Relaxed surfaces of MgIn2O4 (Imma)

Miller indices refer to the conventional cell with roughly a = 6.2 Å, b = 6.4 Å, c = 8.8 Å. A slab's termination, or an adsorbate's site, needn't be the most stable one. Unless it was free, the lattice is the bulk crystal's, which may come from another functional.

A (110) slab (24 In, 12 Mg and 48 O atoms), relaxed in r2SCAN:
84
Lattice="8.8458 0 0 0 8.9085 0 0 0 27.7004" pbc="T T F"
O 4.238 0.27 8.133
In 4.083 2.578 8.07
O 6.41 2.447 8.195
O 8.625 4.384 8.187
O 2.331 6.955 8.247
O 2.114 2.151 8.343
In 8.76 2.349 8.316
O 4.522 4.571 8.293
In 4.376 6.849 8.311
Mg 2.145 0.063 8.432
O 0.095 0.313 8.362
Mg 6.647 4.623 8.449
O 6.364 6.623 8.459
In 1.134 5.559 9.24
In 5.813 0.835 9.375
O 4.347 2.29 10.378
O 2.153 0.165 10.48
O 0.05 2.19 10.479
Mg 2.131 2.259 10.541
In 4.39 4.537 10.527
O 6.536 4.592 10.494
O 4.485 6.677 10.495
Mg 6.627 6.665 10.515
O 8.773 6.707 10.534
In 0.021 8.881 10.463
O 2.254 4.355 10.571
O 6.756 8.7 10.75
In 7.676 3.342 11.673
In 3.233 7.793 11.679
O 2.285 2.314 12.611
In 4.428 2.171 12.66
O 4.306 4.335 12.672
Mg 2.191 4.411 12.739
In 0.003 6.614 12.709
O 6.709 6.726 12.669
O 8.765 8.786 12.665
O 4.536 0.035 12.805
O 6.553 2.066 12.838
Mg 6.655 8.847 12.789
O 0.106 4.462 12.852
O 2.144 6.506 12.854
In 1.149 1.069 13.832
In 5.572 5.489 13.869
O 6.567 0.052 14.847
O 4.529 2.096 14.849
O 2.13 4.492 14.862
O 0.113 6.523 14.896
Mg 2.232 6.62 14.912
Mg 6.614 2.148 14.962
O 8.728 2.223 15.029
In 0.005 4.387 15.04
O 4.342 6.68 15.036
O 2.286 8.74 15.032
In 4.426 8.852 14.991
O 6.708 4.244 15.09
In 3.253 3.216 16.028
In 7.656 7.673 16.021
O 2.333 6.766 16.95
O 6.677 2.203 17.129
O 2.113 1.966 17.207
In 8.812 2.021 17.173
Mg 6.554 4.299 17.159
O 4.473 4.368 17.221
O 6.575 6.393 17.221
In 4.444 6.586 17.238
O 0.062 8.789 17.205
Mg 2.204 8.801 17.186
O 4.35 8.76 17.166
O 8.77 4.268 17.323
In 1.39 5.723 18.325
In 5.557 1 18.46
O 1.941 8.844 19.241
Mg 2.224 1.935 19.251
O 4.518 6.245 19.339
Mg 6.568 6.495 19.268
O 0.099 1.987 19.407
In 4.337 4.209 19.385
O 6.537 4.407 19.357
In 8.799 8.617 19.39
O 4.202 2.174 19.513
O 1.987 4.112 19.506
O 6.754 8.511 19.453
In 8.505 3.981 19.631
O 8.661 6.288 19.568

A (110) slab (12 In, 6 Mg and 24 O atoms), relaxed in r2SCAN with the first 14 atoms held:
42
Lattice="6.2771 0 0 0.0443 6.277 0 0 0 26.6946" pbc="T T F"
In 4.781 3.116 11.623
O 3.089 6.274 12.629
In 1.61 1.598 12.737
Mg 1.632 4.737 12.737
O 0.192 6.275 12.673
O 0.174 3.199 12.844
O 3.071 3.198 12.8
In 4.715 0.08 13.85
O 1.609 1.746 14.9
O 1.628 4.643 14.856
Mg 0.08 3.196 14.964
In 3.219 3.196 14.964
O 4.83 4.647 15.027
O 4.81 1.75 15.071
In 1.575 0.647 7.336
O 3.261 3.012 8.142
O 6.116 3.013 8.207
In 4.684 4.579 8.298
O 6.105 6.248 8.281
O 3.361 6.26 8.317
Mg 4.667 1.568 8.446
In 1.577 3.223 9.353
O 4.67 1.418 10.446
O 4.704 4.814 10.427
O 1.605 1.45 10.496
In 6.316 6.266 10.52
O 1.646 4.855 10.594
Mg 3.188 6.266 10.555
In 1.666 0.025 16.073
O 3.358 3.194 17.147
O 6.262 3.19 17.102
O 3.363 0.122 17.192
O 6.237 0.117 17.189
Mg 4.813 1.641 17.176
In 4.832 4.779 17.251
In 1.64 3.257 18.401
Mg 3.171 0.17 19.251
O 4.79 1.366 19.266
In 0.205 0.171 19.363
O 1.77 5.041 19.408
O 4.83 5.224 19.391
O 1.738 1.536 19.501

A (103) slab (32 In, 16 Mg and 64 O atoms), relaxed in r2SCAN:
112
Lattice="10.8305 0 0 3.7314 12.1543 0 0 0 25.0041" pbc="T T F"
Mg 8.454 2.396 7.558
O 9.172 0.703 7.776
O 10.007 3.383 7.783
O 4.489 3.638 7.847
O 11.916 5.896 7.791
O 13.066 9.704 7.782
O 6.335 9.663 7.894
O 3.66 0.513 7.953
O 5.583 6.629 8.025
In 2.535 4.373 8.303
In 4.303 10.141 8.285
In 5.192 1.731 8.503
Mg 10.821 1.662 8.535
In 6.166 4.765 8.54
In 7.19 7.794 8.524
In 8.061 10.793 8.488
Mg 12.961 7.654 8.573
In 10.168 5.2 8.684
In 11.988 11.265 8.652
O 7.061 2.812 8.83
O 8.963 8.904 8.902
O 9.966 11.893 8.939
O 8.167 5.822 8.997
O 1.718 2.648 9.173
O 4.575 12.031 9.168
O 3.058 5.948 9.502
O 3.83 8.557 9.499
Mg 2.652 0.817 9.761
Mg 4.718 6.878 10.052
O 11.905 7.967 10.34
O 4.495 1.799 10.488
O 10.013 1.924 10.458
O 6.5 7.796 10.543
O 7.371 11.229 10.458
O 5.672 5.045 10.57
O 12.743 11.021 10.636
O 10.949 4.973 10.668
In 9.943 8.586 10.75
In 8.063 2.518 10.834
Mg 5.392 0.006 11.118
In 10.768 0.004 11.151
In 11.748 3.049 11.172
Mg 7.402 6.044 11.157
In 13.591 9.097 11.236
In 1.882 6.098 11.253
In 6.353 9.678 11.378
In 4.555 3.593 11.539
O 1.731 1.119 11.645
O 7.118 0.987 11.821
O 10.023 10.376 11.803
O 2.613 4.153 11.94
O 8.243 4.279 11.877
O 9.109 7.037 11.857
O 3.631 7.203 11.861
O 4.443 10.301 11.899
Mg 10.029 5.252 12.538
Mg 11.793 11.324 12.466
O 9.847 0.142 13.127
O 4.647 0.268 13.064
O 6.548 6.274 13.105
O 7.36 9.373 13.143
O 12.713 9.538 13.147
O 10.973 3.434 13.183
O 11.799 6.199 13.201
O 5.529 3.302 13.359
In 2.705 0.828 13.466
In 4.639 6.897 13.626
In 6.342 1.372 13.833
In 8.23 7.479 13.768
Mg 3.589 10.532 13.847
In 9.109 10.478 13.751
Mg 1.868 4.415 13.886
In 7.322 4.417 13.853
In 10.027 1.903 14.17
In 11.879 7.989 14.254
O 10.873 11.603 14.336
O 9.079 5.555 14.369
O 5.319 11.53 14.434
O 8.078 2.498 14.546
O 2.765 2.622 14.516
O 3.62 5.346 14.546
O 4.492 8.779 14.461
O 9.916 8.608 14.664
Mg 6.273 9.697 14.952
Mg 4.608 3.604 15.243
O 7.162 8.018 15.505
O 7.933 10.628 15.502
O 5.542 1.774 15.831
O 6.417 4.545 15.836
O 13.654 10.753 16.007
O 11.856 4.683 16.065
O 12.859 7.672 16.102
O 11.03 1.609 16.174
In 11.654 11.375 16.32
In 9.834 5.31 16.352
Mg 8.86 8.921 16.431
In 2.068 2.69 16.501
Mg 7.27 2.759 16.469
In 2.93 5.782 16.516
In 3.801 8.781 16.48
In 4.825 11.81 16.464
In 4.725 0.049 16.701
In 6.689 6.435 16.72
O 5.409 9.947 16.979
O 3.6 3.908 17.052
O 4.656 6.913 17.11
O 2.771 0.783 17.157
O 8.084 1.038 17.221
O 8.918 3.718 17.228
O 8.756 6.872 17.222
O 9.906 10.68 17.213
Mg 9.636 2.025 17.446

A (121) slab (32 In, 16 Mg and 64 O atoms), relaxed in r2SCAN:
112
Lattice="10.8258 0 0 -3.6303 12.0179 0 0 0 25.1298" pbc="T T F"
Mg 6.147 8.506 7.568
O 5.117 3.646 7.719
O 5.399 6.777 7.743
O 4.535 9.476 7.709
O -0.857 9.68 7.83
O 2.59 11.882 7.751
O 0.974 3.615 7.876
O -0.051 6.498 8.069
O 1.68 0.514 8.167
In 2.939 3.983 8.294
In 1.039 10.339 8.294
In 5.249 1.642 8.529
In 0.132 1.758 8.501
In 3.64 7.723 8.49
In -1.52 7.785 8.479
Mg -0.616 4.681 8.567
Mg -2.358 10.723 8.65
In 6.2 5.15 8.767
In 4.287 11.206 8.831
O 7.46 8.888 8.896
O 9.24 2.891 8.971
O 8.186 5.798 9.04
O 6.241 11.844 9.12
O 2.791 5.896 9.16
O 1.921 8.695 9.213
O 0.642 11.921 9.508
O 3.565 2.517 9.552
Mg 0.954 6.842 9.803
Mg 2.599 0.836 10.03
O 6.257 1.893 10.399
O 0.015 5.082 10.478
O -0.852 7.856 10.523
O 4.435 7.959 10.494
O 0.858 1.781 10.572
O -1.95 10.989 10.594
In 8.252 2.444 10.742
O 5.388 4.868 10.68
O 3.488 10.88 10.739
In 6.422 8.469 10.815
In 9.005 6.003 11.102
In 3.671 6.027 11.196
Mg 2.708 9.032 11.24
In 7.068 12 11.171
In 5.403 0.029 11.306
Mg 4.538 2.991 11.276
In 0.944 3.585 11.555
O 1.915 7.165 11.647
In -0.94 9.568 11.709
O 3.687 1.158 11.864
O 2.905 4.151 11.91
O 8.097 4.195 11.872
O 7.284 6.994 11.939
O 8.986 0.967 12.004
O 1.041 10.087 11.969
O 6.207 10.177 11.952
Mg 6.352 5.161 12.527
Mg 4.441 11.184 12.603
O 5.437 3.36 13.126
O 0.693 0.177 13.22
O 4.587 6.168 13.178
O -1.073 6.259 13.161
O 3.509 9.351 13.19
O 6.326 0.133 13.258
O -0.09 3.169 13.266
In 0.907 6.778 13.421
O -1.947 9.18 13.483
In 2.654 0.743 13.575
In 9.021 4.298 13.824
Mg 9.886 1.336 13.853
Mg 8.085 7.314 13.89
In 7.123 10.319 13.934
In 3.726 4.345 13.959
In 1.788 10.343 14.027
In 4.371 7.876 14.315
In 6.172 1.883 14.387
O 7.305 5.466 14.391
O 5.405 11.478 14.45
O 1.918 5.357 14.536
O 2.74 2.547 14.558
O 6.358 8.387 14.636
O 0.819 8.489 14.607
O 8.167 2.434 14.731
O -0.048 11.264 14.652
Mg 0.998 3.491 15.1
Mg -0.986 9.504 15.327
O 0.033 1.81 15.577
O -0.674 4.424 15.621
O -1.953 7.651 15.917
O 4.552 4.502 16.01
O -2.824 10.45 15.97
O 2.608 10.548 16.09
O 5.184 1.436 16.159
O 3.333 7.458 16.234
In 6.506 5.14 16.299
In 4.593 11.196 16.363
Mg 2.326 5.623 16.48
In 3.466 2.57 16.629
In 9.175 2.686 16.601
In 7.153 8.623 16.639
Mg 0.584 11.665 16.563
In 1.487 8.56 16.65
In 0.659 0.345 16.836
In -1.071 6.007 16.836
O 1.918 3.813 16.963
O 0.018 9.847 17.061
O 2.624 0.713 17.254
O 0.824 6.665 17.3
O 9.307 0.681 17.411
O 8.203 4.464 17.379
O 6.258 6.869 17.421
O 5.395 9.569 17.387
Mg 4.646 7.84 17.562

A (101) slab (8 In, 4 Mg and 16 O atoms), relaxed in r2SCAN with the first 9 atoms held:
28
Lattice="6.2771 0 0 -3.0581 5.4818 0 0 0 24.5389" pbc="T T F"
In 0 0 11.031
Mg 3.139 0 11.031
In 1.61 2.741 11.031
O 1.609 4.585 12.173
O 3.045 1.72 12.269
O 0.148 1.756 12.294
O -1.467 4.726 12.269
In 4.715 2.76 12.914
Mg 1.587 0.911 13.581
O 3.741 1.099 7.496
O 0.372 2.972 7.49
In 1.98 1.881 8.029
Mg 1.018 4.772 8.443
In -1.316 2.499 8.807
O 2.98 3.462 9.298
O 4.729 0.661 9.854
O 1.585 0.897 9.874
O 0.025 3.765 9.952
In 1.66 4.551 14.248
O -1.502 2.725 14.914
O 3.052 0.049 14.994
O 0.079 0.069 14.997
O 1.587 2.633 14.994
Mg 0.027 1.825 16.112
In 3.178 1.845 16.256
In -1.514 4.546 16.256
O 1.55 0.931 17.186
O 4.748 2.739 17.35

A (001) slab (36 In, 18 Mg and 72 O atoms), relaxed in r2SCAN with the first 45 atoms held:
126
Lattice="6.3571 0 0 0 18.7226 0 0 0 27.6088" pbc="T T F"
In 1.589 3.12 11.593
In 1.589 9.361 11.593
In 1.589 15.602 11.593
O 3.332 0 12.583
O 6.204 0 12.583
Mg 4.768 1.56 12.647
Mg 4.768 4.681 12.647
O 3.332 6.241 12.583
O 6.204 6.241 12.583
Mg 4.768 7.801 12.647
Mg 4.768 10.922 12.647
O 3.332 12.482 12.583
O 6.204 12.482 12.583
Mg 4.768 14.042 12.647
Mg 4.768 17.162 12.647
O 3.332 3.12 12.711
O 6.204 3.12 12.711
O 3.332 9.361 12.711
O 6.204 9.361 12.711
O 3.332 15.602 12.711
O 6.204 15.602 12.711
In 1.589 0 13.701
In 1.589 6.241 13.701
In 1.589 12.482 13.701
O 4.768 1.649 14.753
O 4.768 4.592 14.753
O 4.768 7.89 14.753
O 4.768 10.833 14.753
O 4.768 14.131 14.753
O 4.768 17.073 14.753
In 0 3.12 14.859
In 3.179 3.12 14.859
In 0 9.361 14.859
In 3.179 9.361 14.859
In 0 15.602 14.859
In 3.179 15.602 14.859
O 1.589 1.649 14.964
O 1.589 4.592 14.964
O 1.589 7.89 14.964
O 1.589 10.833 14.964
O 1.589 14.131 14.964
O 1.589 17.073 14.964
In 4.768 0 16.016
In 4.768 6.241 16.016
In 4.768 12.482 16.016
O 0.004 3.194 7.984
O 3.174 3.194 7.984
O 0.004 9.287 7.984
O 3.174 9.287 7.984
O 3.2 6.241 8.224
O 6.336 6.241 8.224
O 0.23 15.602 8.178
O 2.949 15.602 8.178
O 0.137 0.248 8.255
O 3.041 0.248 8.255
In 4.768 1.49 8.275
Mg 1.589 1.651 8.335
Mg 1.589 4.557 8.266
Mg 1.589 7.925 8.266
Mg 1.589 10.831 8.335
In 4.768 10.992 8.275
O 0.137 12.234 8.255
O 3.041 12.234 8.255
Mg 1.589 14.137 8.282
Mg 1.589 17.067 8.282
In 4.768 4.554 8.355
In 4.768 7.928 8.355
In 4.768 15.602 9.091
O 1.589 4.77 10.267
O 1.589 7.712 10.267
O 1.589 13.939 10.328
O 1.589 17.265 10.328
O 4.768 1.41 10.422
O 1.589 1.493 10.358
O 4.768 4.82 10.444
O 4.768 7.662 10.444
O 1.589 10.988 10.358
O 4.768 11.072 10.422
In 3.181 12.516 10.444
In 6.354 12.516 10.444
In 3.181 18.689 10.444
In 6.354 18.689 10.444
In 0.022 6.241 10.502
In 3.156 6.241 10.502
O 4.768 13.991 10.51
O 4.768 17.213 10.51
O 0.134 3.111 17.019
O 3.045 3.111 17.019
O 0.134 9.37 17.019
O 3.045 9.37 17.019
Mg 1.589 14.024 17.031
Mg 1.589 17.18 17.031
Mg 1.589 1.601 17.117
Mg 1.589 4.677 17.107
O 0.159 6.241 17.07
O 3.02 6.241 17.07
Mg 1.589 7.805 17.107
Mg 1.589 10.88 17.117
O 0.163 12.52 17.091
O 3.016 12.52 17.091
O 0.164 15.602 17.054
O 3.014 15.602 17.054
O 0.163 18.684 17.091
O 3.016 18.684 17.091
In 4.768 3.173 18.21
In 4.768 9.308 18.21
In 4.768 15.602 18.174
In 3.215 0.078 19.203
In 6.32 0.078 19.203
O 1.589 1.331 19.198
O 1.589 4.885 19.196
In 3.187 6.241 19.217
In 6.349 6.241 19.217
O 1.589 7.597 19.196
O 1.589 11.151 19.198
In 3.215 12.404 19.203
In 6.32 12.404 19.203
O 1.589 13.889 19.311
O 1.589 17.315 19.311
O 4.768 1.454 19.39
O 4.768 4.853 19.402
O 4.768 7.629 19.402
O 4.768 11.028 19.39
O 4.768 13.891 19.42
O 4.768 17.313 19.42
In 1.589 15.602 20.368
